Relaxed structures: Fm-3m RbBr(100) on I4/mmm Ba2HfS4(001)

1 cell of RbBr(100) on 1 of Ba2HfS4(001), with [01-1] along [010]; the film is strained by +1.5% and +1.5% in the plane and +0.0% along its normal. The learned potential PET-MAD placed the film on the substrate, for up to three pairs of terminations. DFT then relaxed up to 6 Å on each side of the interface, with the rest of the substrate held and the rest of the film rigid, and the same atoms of each slab alone.

The interface (6 Ba, 6 Br, 3 Hf, 6 Rb and 12 S atoms), relaxed in r2SCAN+rVV10:
33
Lattice="4.9221 0 0 0 4.9221 0 0 0 56" pbc="T T F"
S 4.919 4.919 7.444
Ba 2.464 2.459 7.863
S 0.004 2.459 10.004
Hf 0.001 4.92 9.963
S 2.462 4.919 10.003
Ba 2.461 2.461 12.238
S 0 0 12.556
S 2.461 2.461 15.312
Ba 0 0 15.63
S 2.461 0 17.868
S 0 2.461 17.868
Hf 2.461 2.461 17.868
Ba 0 0 20.106
S 2.461 2.461 20.425
S 0 0 23.18
Ba 2.461 2.461 23.499
S 2.459 0.001 25.733
Hf 4.919 0.003 25.749
S 0.002 2.463 25.737
Ba 2.457 2.477 27.942
S 0.001 4.917 28.281
Br 2.445 2.476 31.319
Rb 4.905 0.014 31.449
Rb 2.409 2.499 34.848
Br 4.866 0.038 34.851
Rb 4.856 0.036 38.282
Br 2.394 2.497 38.282
Br 4.856 0.036 41.709
Rb 2.394 2.497 41.709
Rb 4.867 0.045 45.146
Br 2.388 2.497 45.138
Br 4.854 0.035 48.556
Rb 2.394 2.497 48.556

The strained slab of Fm-3m RbBr(100) alone (6 Br and 6 Rb atoms), relaxed in r2SCAN+rVV10:
12
Lattice="4.9221 0 0 0 4.9221 0 0 0 30.24" pbc="T T F"
Rb 4.841 0.035 6.563
Br 2.373 2.5 6.558
Br 4.847 0.04 9.969
Rb 2.391 2.497 9.963
Rb 4.856 0.036 13.408
Br 2.394 2.497 13.408
Br 4.856 0.036 16.835
Rb 2.394 2.497 16.835
Rb 4.867 0.045 20.272
Br 2.388 2.497 20.264
Br 4.854 0.035 23.681
Rb 2.394 2.497 23.682
